Relaxed point defects in Ca2BiSbCs2 (P4mm)

Each is one defect in a periodic cell, named by the atoms that it adds and removes. Nearby atoms may have rearranged, and its site needn't be the most stable one. Unless it was free, the lattice is the bulk crystal's, which may come from another functional.

Bi in place of one Ca atom (Bi17Ca31Cs32Sb16, charge +2, atomic moments summing to 0.5 μB), relaxed in r2SCAN+rVV10:
96
Lattice="0 0 -17.6205 10.8845 10.8845 -8.8103 10.8845 -10.8845 -8.8103" pbc="T T T"
Cs 16.319 0 -29.612
Sb 13.606 -2.769 -28.051
Sb 13.606 2.768 -28.051
Ca 13.604 -5.428 -26.361
Ca 16.33 -2.721 -26.429
Ca 13.606 -0.001 -26.442
Ca 19.04 -0.001 -26.431
Ca 16.33 2.721 -26.429
Ca 13.607 5.428 -26.361
Bi 10.885 -5.468 -24.706
Bi 10.892 0 -24.713
Bi 16.319 0 -24.713
Bi 10.888 5.468 -24.706
Cs 8.128 -8.121 -23.161
Cs 8.163 -2.716 -23.176
Cs 13.605 -2.698 -23.151
Cs 19.048 -2.716 -23.174
Cs 8.164 2.716 -23.175
Cs 13.606 2.697 -23.151
Cs 19.048 2.716 -23.175
Cs 8.129 8.12 -23.162
Cs 13.605 -8.131 -23.134
Cs 13.607 8.131 -23.135
Cs 5.48 -5.475 -20.809
Cs 10.888 -5.441 -20.801
Cs 16.325 -5.441 -20.801
Cs 5.45 0 -20.827
Cs 10.915 0 -20.832
Cs 16.298 -0.001 -20.832
Cs 21.762 0 -20.827
Cs 10.887 5.441 -20.802
Cs 16.324 5.44 -20.801
Cs 5.479 5.475 -20.81
Sb 8.162 -8.161 -19.251
Sb 8.141 -2.72 -19.26
Sb 8.14 2.72 -19.26
Sb 8.161 8.16 -19.251
Sb 13.606 -2.713 -19.249
Sb 2.722 -2.615 -19.236
Sb 2.721 2.614 -19.235
Sb 13.605 2.713 -19.249
Ca 8.189 0.001 -17.711
Ca 19.023 0 -17.711
Ca 10.885 -8.161 -17.621
Ca 8.167 -5.445 -17.625
Ca 13.606 -5.436 -17.625
Ca 5.471 -2.745 -17.626
Ca 10.885 -2.726 -17.63
Ca 16.327 -2.727 -17.63
Bi 2.722 -0.001 -17.602
Ca 13.606 0 -17.617
Ca 5.471 2.744 -17.625
Ca 10.884 2.727 -17.63
Ca 16.326 2.726 -17.63
Ca 8.167 5.445 -17.625
Ca 13.605 5.436 -17.624
Ca 10.883 8.161 -17.621
Bi 5.442 -5.417 -15.895
Bi 10.882 -5.438 -15.896
Bi 0.081 0 -15.899
Bi 5.362 0 -15.899
Bi 10.834 0 -15.907
Bi 16.378 0 -15.907
Bi 5.44 5.417 -15.896
Bi 10.881 5.438 -15.896
Cs 8.199 -2.764 -14.351
Cs 13.606 -2.715 -14.357
Cs 13.605 2.714 -14.357
Cs 8.198 2.764 -14.351
Cs 10.847 -5.41 -12
Cs 10.892 0 -11.991
Cs 10.849 5.41 -12
Cs 0.005 -0.001 -11.931
Cs 5.438 0 -11.931
Sb 8.186 -8.165 -10.45
Sb 2.721 -2.72 -10.435
Sb 8.166 -2.724 -10.441
Sb 2.722 2.719 -10.435
Sb 8.167 2.724 -10.441
Sb 8.186 8.164 -10.449
Ca 10.855 -8.14 -8.815
Ca 8.16 -5.44 -8.815
Ca 5.443 -2.723 -8.811
Ca 10.881 -2.721 -8.809
Ca 2.722 0 -8.81
Ca 8.171 0 -8.811
Ca 5.444 2.723 -8.811
Ca 10.882 2.721 -8.809
Ca 8.16 5.439 -8.814
Ca 10.856 8.14 -8.816
Bi 5.445 -5.446 -7.086
Bi 0.001 0 -7.092
Bi 5.442 0 -7.092
Bi 5.446 5.446 -7.085
Cs 2.721 -2.717 -5.602
Cs 2.723 2.717 -5.603

Bi in place of one Ca atom (Bi17Ca31Cs32Sb16, charge +1), relaxed in r2SCAN+rVV10:
96
Lattice="0 0 -17.6205 10.8845 10.8845 -8.8103 10.8845 -10.8845 -8.8103" pbc="T T T"
Cs 16.323 0.001 -29.613
Sb 13.606 -2.742 -28.059
Sb 13.605 2.742 -28.053
Ca 13.604 -5.426 -26.398
Ca 16.329 -2.718 -26.434
Ca 13.606 -0.001 -26.437
Ca 19.043 -0.002 -26.432
Ca 16.329 2.718 -26.431
Ca 13.604 5.423 -26.389
Bi 10.886 -5.456 -24.708
Bi 10.887 -0.001 -24.708
Bi 16.324 -0.001 -24.709
Bi 10.884 5.456 -24.703
Cs 13.603 -8.162 -23.165
Cs 8.146 -8.132 -23.165
Cs 8.164 -2.716 -23.168
Cs 13.604 -2.714 -23.158
Cs 19.047 -2.717 -23.17
Cs 8.162 2.714 -23.166
Cs 13.604 2.705 -23.155
Cs 19.048 2.716 -23.17
Cs 8.145 8.134 -23.165
Cs 5.466 -5.462 -20.81
Cs 10.887 -5.438 -20.801
Cs 16.322 -5.441 -20.803
Cs 5.423 -0.001 -20.8
Cs 10.889 -0.001 -20.814
Cs 16.31 -0.001 -20.818
Cs 10.886 5.439 -20.799
Cs 16.323 5.441 -20.801
Cs 5.471 5.46 -20.813
Sb 8.163 -8.161 -19.251
Sb 2.718 -2.703 -19.259
Sb 2.719 2.701 -19.265
Sb 8.164 8.16 -19.252
Sb 8.146 -2.718 -19.248
Sb 13.604 -2.715 -19.247
Sb 8.146 2.716 -19.247
Sb 13.604 2.716 -19.246
Ca 8.171 -0.001 -17.664
Ca 19.035 0 -17.672
Ca 10.883 -8.162 -17.622
Ca 8.163 -5.444 -17.623
Ca 13.602 -5.437 -17.625
Ca 5.446 -2.735 -17.625
Ca 10.884 -2.725 -17.624
Ca 16.325 -2.724 -17.626
Bi 2.72 -0.001 -17.631
Ca 13.605 0 -17.614
Ca 5.446 2.733 -17.627
Ca 10.884 2.725 -17.623
Ca 16.325 2.724 -17.626
Ca 8.162 5.442 -17.624
Ca 13.602 5.437 -17.624
Ca 10.883 8.163 -17.622
Bi 5.44 -5.429 -15.894
Bi 10.88 -5.442 -15.898
Bi 0.043 -0.001 -15.895
Bi 5.394 -0.002 -15.887
Bi 10.853 0 -15.899
Bi 16.357 0 -15.903
Bi 5.438 5.428 -15.899
Bi 10.879 5.442 -15.898
Cs 13.606 -8.16 -14.397
Cs 2.72 -2.721 -14.35
Cs 13.606 -2.72 -14.362
Cs 13.606 2.721 -14.358
Cs 13.605 8.161 -14.398
Cs 8.179 -2.756 -14.349
Cs 8.178 2.757 -14.349
Cs 10.857 -5.422 -12.004
Cs 0.002 0 -11.951
Cs 5.44 0.001 -11.953
Cs 10.887 0.001 -11.989
Cs 10.861 5.422 -12
Sb 8.179 -8.164 -10.441
Sb 2.721 -2.72 -10.437
Sb 8.162 -2.723 -10.442
Sb 2.72 2.72 -10.438
Sb 8.164 2.722 -10.441
Sb 8.178 8.164 -10.441
Ca 10.877 -8.149 -8.819
Ca 8.163 -5.44 -8.813
Ca 5.443 -2.721 -8.811
Ca 10.881 -2.717 -8.814
Ca 2.721 0 -8.81
Ca 8.167 -0.002 -8.81
Ca 5.443 2.722 -8.812
Ca 10.881 2.719 -8.81
Ca 8.162 5.44 -8.813
Ca 10.875 8.147 -8.816
Bi 5.444 -5.443 -7.089
Bi -0.001 0 -7.089
Bi 5.441 0.001 -7.087
Bi 5.443 5.444 -7.089
Cs 0.021 0.001 -3.185

Bi in place of one Ca atom (Bi17Ca31Cs32Sb16, charge +3), relaxed in r2SCAN+rVV10:
96
Lattice="0 0 -17.6205 10.8845 10.8845 -8.8103 10.8845 -10.8845 -8.8103" pbc="T T T"
Cs 16.323 0.001 -29.618
Sb 13.604 -2.78 -28.057
Sb 19.038 -2.723 -28.068
Sb 19.039 2.724 -28.068
Sb 13.605 2.78 -28.057
Ca 13.605 0 -26.456
Ca 16.327 -2.733 -26.43
Ca 19.044 0 -26.44
Ca 16.328 2.735 -26.43
Ca 13.604 -5.432 -26.348
Ca 13.606 5.432 -26.347
Bi 10.879 -5.472 -24.7
Bi 10.896 0.001 -24.73
Bi 16.313 0.001 -24.73
Bi 10.88 5.473 -24.7
Cs 8.134 -8.108 -23.159
Cs 8.168 -2.72 -23.175
Cs 13.605 -2.702 -23.152
Cs 19.042 -2.717 -23.176
Cs 8.169 2.72 -23.175
Cs 13.607 2.702 -23.152
Cs 19.043 2.718 -23.176
Cs 8.135 8.108 -23.159
Cs 13.605 -8.134 -23.111
Cs 13.606 8.134 -23.111
Cs 5.453 0 -20.85
Cs 21.758 0 -20.851
Cs 5.493 -5.47 -20.814
Cs 10.884 -5.436 -20.801
Cs 16.329 -5.436 -20.801
Cs 10.916 0 -20.833
Cs 16.296 0 -20.832
Cs 10.882 5.437 -20.801
Cs 16.328 5.435 -20.801
Cs 5.491 5.471 -20.813
Sb 8.133 -2.727 -19.27
Sb 8.133 2.728 -19.271
Sb 13.605 -2.707 -19.232
Sb 2.721 -2.559 -19.226
Sb 2.719 2.556 -19.227
Sb 13.604 2.707 -19.232
Ca 8.19 0.001 -17.735
Ca 19.021 0 -17.735
Ca 10.875 -8.156 -17.62
Ca 8.173 -5.451 -17.627
Ca 13.606 -5.438 -17.616
Ca 5.477 -2.748 -17.624
Ca 10.868 -2.725 -17.633
Ca 16.342 -2.726 -17.633
Bi 2.721 -0.001 -17.586
Ca 13.605 0 -17.604
Ca 5.475 2.749 -17.625
Ca 10.867 2.726 -17.634
Ca 16.342 2.726 -17.633
Ca 13.605 5.437 -17.614
Ca 8.171 5.452 -17.627
Ca 10.874 8.156 -17.62
Bi 10.882 -10.884 -15.904
Bi 5.448 -5.412 -15.89
Bi 10.882 -5.432 -15.892
Bi 16.329 -5.433 -15.892
Bi 0.116 0 -15.903
Bi 5.328 0.001 -15.902
Bi 10.821 0.001 -15.905
Bi 16.389 0 -15.906
Bi 5.445 5.413 -15.891
Bi 10.88 5.433 -15.892
Bi 16.328 5.433 -15.892
Cs 13.605 -2.717 -14.352
Cs 13.604 2.717 -14.352
Cs 8.191 -2.776 -14.349
Cs 8.189 2.777 -14.349
Cs 10.834 -5.415 -12.004
Cs 10.889 0 -11.998
Cs 10.835 5.415 -12.004
Cs 0.008 -0.001 -11.939
Cs 5.432 0 -11.94
Sb 8.193 -8.157 -10.46
Sb 8.193 8.157 -10.459
Sb 2.721 -2.722 -10.426
Sb 8.172 -2.724 -10.448
Sb 2.721 2.721 -10.427
Sb 8.173 2.724 -10.448
Ca 10.849 -8.136 -8.815
Ca 8.153 -5.433 -8.816
Ca 5.452 -2.73 -8.811
Ca 10.881 -2.734 -8.809
Ca 2.721 0 -8.805
Ca 8.169 0 -8.823
Ca 5.452 2.73 -8.812
Ca 10.882 2.735 -8.809
Ca 8.154 5.434 -8.816
Ca 10.85 8.137 -8.815
Bi 5.445 0.001 -7.095
Cs 2.722 -2.71 -5.594
Cs 2.723 2.711 -5.594

Sb in place of one Ca atom (Bi16Ca31Cs32Sb17, charge +3), relaxed in r2SCAN+rVV10:
96
Lattice="0 0 -17.6205 10.8845 10.8845 -8.8103 10.8845 -10.8845 -8.8103" pbc="T T T"
Cs 16.319 0 -29.614
Sb 13.605 -2.794 -28.059
Sb 19.039 -2.725 -28.07
Sb 19.04 2.725 -28.07
Sb 13.605 2.794 -28.059
Ca 13.605 0 -26.46
Ca 16.327 -2.73 -26.431
Ca 19.042 0 -26.438
Ca 16.327 2.73 -26.431
Ca 13.605 -5.432 -26.342
Ca 13.606 5.432 -26.342
Bi 10.882 -5.479 -24.707
Bi 10.9 0 -24.733
Bi 16.31 0 -24.732
Bi 21.765 0 -24.713
Bi 10.884 5.479 -24.706
Cs 8.13 -8.104 -23.156
Cs 8.174 -2.716 -23.177
Cs 13.605 -2.695 -23.151
Cs 19.036 -2.716 -23.176
Cs 8.175 2.716 -23.176
Cs 13.606 2.694 -23.15
Cs 19.037 2.715 -23.176
Cs 8.13 8.104 -23.156
Cs 13.605 -8.114 -23.106
Cs 13.606 8.114 -23.106
Cs 5.479 0 -20.855
Cs 21.732 0 -20.855
Cs 5.503 -5.48 -20.814
Cs 10.887 -5.431 -20.8
Cs 16.325 -5.431 -20.799
Cs 10.921 0 -20.832
Cs 16.29 0 -20.831
Cs 10.886 5.431 -20.8
Cs 16.324 5.431 -20.799
Cs 5.502 5.481 -20.814
Sb 8.128 -2.724 -19.262
Sb 8.127 2.723 -19.262
Sb 13.606 -2.704 -19.226
Sb 2.721 -2.43 -19.186
Sb 2.719 2.43 -19.186
Sb 13.605 2.704 -19.226
Sb 13.605 8.162 -19.238
Ca 8.192 0 -17.734
Ca 19.019 0 -17.734
Ca 10.877 -8.157 -17.62
Ca 8.177 -5.455 -17.625
Ca 13.606 -5.437 -17.615
Ca 5.479 -2.746 -17.621
Ca 10.873 -2.725 -17.628
Ca 16.337 -2.725 -17.627
Sb 2.721 0 -17.586
Ca 13.605 0 -17.595
Ca 5.477 2.747 -17.622
Ca 10.873 2.725 -17.628
Ca 16.337 2.725 -17.628
Ca 13.605 5.437 -17.615
Ca 8.176 5.455 -17.625
Ca 10.877 8.157 -17.619
Bi 5.443 -5.405 -15.896
Bi 10.881 -5.435 -15.887
Bi 16.33 -5.435 -15.886
Bi 0.226 0 -15.931
Bi 5.218 0 -15.931
Bi 10.808 0 -15.898
Bi 16.402 0 -15.899
Bi 5.442 5.406 -15.896
Bi 10.88 5.434 -15.887
Bi 16.329 5.434 -15.886
Cs 13.605 -2.712 -14.356
Cs 13.604 2.711 -14.356
Cs 8.196 -2.781 -14.346
Cs 8.195 2.78 -14.346
Cs 10.823 -5.405 -12.004
Cs 10.892 0 -11.993
Cs 10.825 5.405 -12.004
Cs 0.016 -0.001 -11.938
Cs 5.424 0 -11.939
Sb 8.198 -8.161 -10.452
Sb 8.199 8.161 -10.451
Sb 8.171 -2.726 -10.45
Sb 2.721 2.722 -10.429
Sb 8.172 2.726 -10.449
Ca 10.846 -8.138 -8.811
Ca 8.148 -5.43 -8.814
Ca 5.449 -2.728 -8.81
Ca 10.883 -2.73 -8.811
Ca 2.72 0 -8.805
Ca 8.169 0 -8.818
Ca 5.449 2.728 -8.811
Ca 10.884 2.73 -8.811
Ca 8.149 5.43 -8.814
Ca 10.848 8.139 -8.811
Bi 5.446 0 -7.094
Cs 2.721 -2.699 -5.592
Cs 2.722 2.699 -5.592

Sb in place of one Ca atom (Bi16Ca31Cs32Sb17, charge +2, atomic moments summing to 0.5 μB), relaxed in r2SCAN+rVV10:
96
Lattice="0 0 -17.6205 10.8845 10.8845 -8.8103 10.8845 -10.8845 -8.8103" pbc="T T T"
Cs 16.327 0 -29.615
Sb 13.605 -2.779 -28.062
Sb 13.605 2.778 -28.062
Ca 13.606 0 -26.462
Ca 13.606 -5.438 -26.375
Ca 16.327 -2.728 -26.436
Ca 19.042 0 -26.439
Ca 16.327 2.727 -26.436
Ca 13.606 5.438 -26.376
Bi 10.891 -5.476 -24.715
Bi 10.896 0 -24.726
Bi 16.314 0 -24.726
Bi 10.892 5.476 -24.715
Cs 8.148 -8.116 -23.156
Cs 8.172 -2.708 -23.179
Cs 13.606 -2.71 -23.161
Cs 19.038 -2.709 -23.179
Cs 8.172 2.707 -23.179
Cs 13.606 2.709 -23.161
Cs 19.038 2.708 -23.179
Cs 8.149 8.116 -23.156
Cs 13.606 -8.154 -23.135
Cs 13.605 8.153 -23.135
Cs 5.49 -5.459 -20.817
Cs 10.893 -5.431 -20.797
Cs 16.32 -5.431 -20.797
Cs 5.44 0 -20.833
Cs 10.908 0 -20.821
Cs 16.303 0 -20.821
Cs 10.893 5.431 -20.797
Cs 16.319 5.431 -20.797
Cs 5.491 5.459 -20.817
Sb 8.161 -8.157 -19.26
Sb 8.134 -2.716 -19.252
Sb 8.134 2.716 -19.252
Sb 8.161 8.157 -19.261
Sb 13.606 -2.708 -19.232
Sb 2.721 -2.543 -19.208
Sb 2.721 2.542 -19.207
Sb 13.605 2.708 -19.232
Ca 8.185 0 -17.694
Ca 19.026 0 -17.695
Ca 10.881 -8.159 -17.621
Ca 8.17 -5.448 -17.625
Ca 13.606 -5.438 -17.617
Ca 5.463 -2.734 -17.625
Ca 10.878 -2.723 -17.623
Ca 16.332 -2.723 -17.623
Sb 2.721 0 -17.602
Ca 13.606 0 -17.59
Ca 5.463 2.734 -17.625
Ca 10.878 2.723 -17.623
Ca 16.332 2.723 -17.623
Ca 8.17 5.448 -17.625
Ca 13.606 5.438 -17.617
Ca 10.881 8.158 -17.621
Bi 5.435 -5.409 -15.905
Bi 10.879 -5.439 -15.889
Bi 0.135 0 -15.924
Bi 5.307 0 -15.923
Bi 10.826 0 -15.894
Bi 16.385 0 -15.894
Bi 5.435 5.408 -15.905
Bi 10.878 5.438 -15.889
Bi 10.882 10.884 -15.9
Cs 13.606 -2.721 -14.359
Cs 13.605 2.72 -14.359
Cs 8.178 -2.768 -14.345
Cs 8.178 2.768 -14.345
Cs 10.836 -5.425 -12.007
Cs 10.884 0 -11.994
Cs 10.837 5.425 -12.007
Cs 0.005 -0.001 -11.936
Cs 5.437 -0.001 -11.936
Sb 8.166 -2.727 -10.45
Sb 8.192 -8.169 -10.442
Sb 2.721 -2.723 -10.438
Sb 2.721 2.722 -10.438
Sb 8.165 2.727 -10.45
Sb 8.192 8.168 -10.442
Ca 10.863 -8.151 -8.815
Ca 8.157 -5.436 -8.814
Ca 5.446 -2.726 -8.811
Ca 10.883 -2.728 -8.815
Ca 2.721 0 -8.809
Ca 8.169 0 -8.818
Ca 5.445 2.726 -8.811
Ca 10.884 2.728 -8.815
Ca 8.157 5.436 -8.814
Ca 10.863 8.15 -8.815
Bi 5.448 -5.446 -7.079
Bi 5.445 0 -7.09
Bi 5.449 5.445 -7.078
Cs 2.723 -2.711 -5.588
Cs 2.723 2.71 -5.588
Cs 0.003 0 -3.212

One Ca vacancy (Bi16Ca31Cs32Sb16, charge -2), relaxed in r2SCAN+rVV10:
95
Lattice="0 0 -17.6205 10.8845 10.8845 -8.8103 10.8845 -10.8845 -8.8103" pbc="T T T"
Bi 21.632 0 -33.414
Cs 16.346 0 -29.617
Cs 21.74 0 -29.582
Sb 13.605 -7.969 -28.204
Sb 13.606 7.969 -28.205
Sb 13.606 -2.668 -28.063
Sb 13.605 2.668 -28.063
Sb 19.039 -2.718 -28.039
Sb 19.039 2.718 -28.039
Ca 13.606 -5.428 -26.464
Ca 13.606 5.428 -26.464
Ca 11.02 -8.281 -26.437
Ca 10.892 -2.725 -26.419
Ca 16.32 -2.725 -26.419
Ca 13.606 0 -26.411
Ca 19.051 0 -26.415
Ca 10.891 2.725 -26.419
Ca 16.319 2.725 -26.419
Ca 11.02 8.281 -26.437
Bi 10.894 -5.457 -24.713
Bi 10.88 0 -24.689
Bi 16.331 0 -24.689
Bi 10.894 5.457 -24.713
Cs 8.182 -8.159 -23.173
Cs 13.605 -2.758 -23.176
Cs 13.605 2.758 -23.176
Cs 8.182 8.158 -23.173
Cs 8.132 -2.705 -23.144
Cs 8.132 2.705 -23.145
Cs 10.895 -5.469 -20.817
Cs 5.446 -5.428 -20.806
Cs 10.836 0 -20.786
Cs 16.376 0 -20.786
Cs 5.446 5.428 -20.806
Cs 10.895 5.469 -20.817
Cs 5.144 0 -20.631
Sb 13.606 -2.722 -19.262
Sb 13.606 2.722 -19.262
Sb 8.139 -2.714 -19.24
Sb 8.139 2.714 -19.24
Ca 10.877 -8.157 -17.622
Ca 8.134 -5.417 -17.621
Ca 13.606 -5.442 -17.637
Ca 10.871 -2.713 -17.638
Ca 16.34 -2.713 -17.638
Ca 5.306 -2.604 -17.627
Ca 8.155 0 -17.589
Ca 13.605 0 -17.636
Ca 19.056 0 -17.59
Ca 5.306 2.604 -17.627
Ca 10.872 2.713 -17.638
Ca 16.34 2.713 -17.638
Ca 8.134 5.417 -17.621
Ca 13.606 5.441 -17.637
Ca 10.877 8.157 -17.622
Bi 5.432 -5.427 -15.903
Bi 10.883 -5.432 -15.92
Bi 16.328 -5.432 -15.92
Bi 10.925 0 -15.9
Bi 16.286 0 -15.9
Bi 5.433 5.427 -15.902
Bi 10.883 5.432 -15.92
Bi 16.328 5.432 -15.92
Bi 5.579 0 -15.793
Cs 2.721 -2.484 -14.511
Cs 2.721 2.485 -14.511
Cs 13.606 -8.125 -14.407
Cs 8.145 -2.726 -14.363
Cs 13.605 -2.743 -14.36
Cs 8.145 2.727 -14.362
Cs 13.606 2.743 -14.36
Cs 13.606 8.125 -14.407
Cs 8.194 -8.18 -14.334
Cs 8.194 8.18 -14.334
Cs 10.881 -5.457 -11.995
Cs 5.432 -5.416 -12.007
Cs 5.472 0 -11.961
Cs 10.866 0 -11.996
Cs 5.432 5.416 -12.006
Cs 10.881 5.456 -11.996
Sb 8.188 -8.17 -10.43
Sb 2.721 -2.718 -10.447
Sb 8.173 -2.718 -10.418
Sb 2.721 2.717 -10.447
Sb 8.172 2.718 -10.418
Sb 8.188 8.17 -10.43
Ca 8.192 -5.468 -8.811
Ca 5.45 -2.728 -8.811
Ca 2.721 0 -8.81
Ca 8.16 0 -8.794
Ca 5.45 2.728 -8.811
Ca 8.192 5.467 -8.811
Bi 0.006 0 -7.067
Bi 5.436 0 -7.067
Cs 0.3 0 -3.01

One Cs vacancy (Bi16Ca32Cs31Sb16, charge -1), relaxed in r2SCAN+rVV10:
95
Lattice="0 0 -17.6205 10.8845 10.8845 -8.8103 10.8845 -10.8845 -8.8103" pbc="T T T"
Cs 16.348 -0.002 -29.609
Sb 13.592 -2.728 -28.058
Sb 13.592 2.728 -28.058
Ca 19.096 0 -26.556
Ca 13.599 -5.464 -26.427
Ca 10.885 -2.735 -26.427
Ca 16.309 -2.739 -26.414
Ca 13.611 0 -26.439
Ca 10.884 2.735 -26.427
Ca 16.31 2.739 -26.416
Ca 13.599 5.464 -26.427
Bi 10.885 -5.456 -24.706
Bi 10.885 0 -24.713
Bi 16.348 0 -24.742
Bi 10.884 5.456 -24.706
Cs 8.163 -2.735 -23.171
Cs 13.606 -2.735 -23.171
Cs 8.163 2.735 -23.171
Cs 13.606 2.735 -23.171
Cs 8.313 -8.312 -23.083
Cs 8.314 8.314 -23.081
Cs 5.456 -5.455 -20.807
Cs 10.886 -5.462 -20.799
Cs 5.442 0 -20.826
Cs 10.885 0 -20.803
Cs 16.327 0 -20.826
Cs 5.456 5.455 -20.807
Cs 10.884 5.462 -20.799
Sb 2.727 -2.727 -19.296
Sb 2.727 2.727 -19.296
Sb 8.097 -8.097 -19.227
Sb 8.157 -2.707 -19.248
Sb 13.613 -2.707 -19.248
Sb 8.157 2.708 -19.248
Sb 13.612 2.708 -19.248
Sb 8.097 8.096 -19.226
Ca 10.884 -8.21 -17.745
Ca 2.719 0 -17.663
Ca 19.05 0 -17.663
Ca 10.885 8.211 -17.745
Ca 8.146 -5.425 -17.605
Ca 13.623 -5.424 -17.604
Ca 5.42 -2.714 -17.617
Ca 10.884 -2.727 -17.629
Ca 16.348 -2.714 -17.617
Ca 8.15 0 -17.617
Ca 13.62 0 -17.617
Ca 5.42 2.714 -17.617
Ca 10.884 2.727 -17.628
Ca 16.348 2.714 -17.617
Ca 8.146 5.424 -17.603
Ca 13.624 5.425 -17.604
Bi 0 0 -15.992
Bi 10.884 -5.463 -15.931
Bi 5.418 -5.418 -15.878
Bi 5.428 0 -15.895
Bi 10.884 0 -15.902
Bi 16.34 0 -15.895
Bi 5.417 5.417 -15.877
Bi 10.885 5.463 -15.931
Cs 8.184 -8.184 -14.42
Cs 8.149 -2.722 -14.36
Cs 13.619 -2.721 -14.36
Cs 8.149 2.722 -14.36
Cs 13.62 2.721 -14.36
Cs 8.184 8.185 -14.42
Cs 2.57 -2.57 -14.271
Cs 2.57 2.57 -14.272
Cs 5.429 -5.429 -11.997
Cs 10.885 -5.443 -12.016
Cs 5.424 0 -11.988
Cs 10.885 0 -11.992
Cs 5.429 5.429 -11.996
Cs 10.885 5.443 -12.016
Sb 8.158 -8.158 -10.486
Sb 8.158 8.158 -10.485
Sb 2.788 -2.788 -10.417
Sb 8.177 -2.728 -10.437
Sb 8.177 2.728 -10.437
Sb 2.788 2.788 -10.416
Ca 10.884 -8.166 -8.853
Ca 2.673 -0.001 -8.936
Ca 10.884 8.166 -8.852
Ca 8.17 -5.464 -8.807
Ca 5.459 -2.739 -8.794
Ca 8.158 0 -8.818
Ca 5.459 2.739 -8.794
Ca 8.17 5.464 -8.807
Bi 5.467 -5.467 -7.068
Bi 0 0 -7.104
Bi 5.421 0 -7.122
Bi 5.467 5.467 -7.067
Cs 2.7 -2.7 -5.61
Cs 2.7 2.7 -5.609
Cs 0 0 -3.211
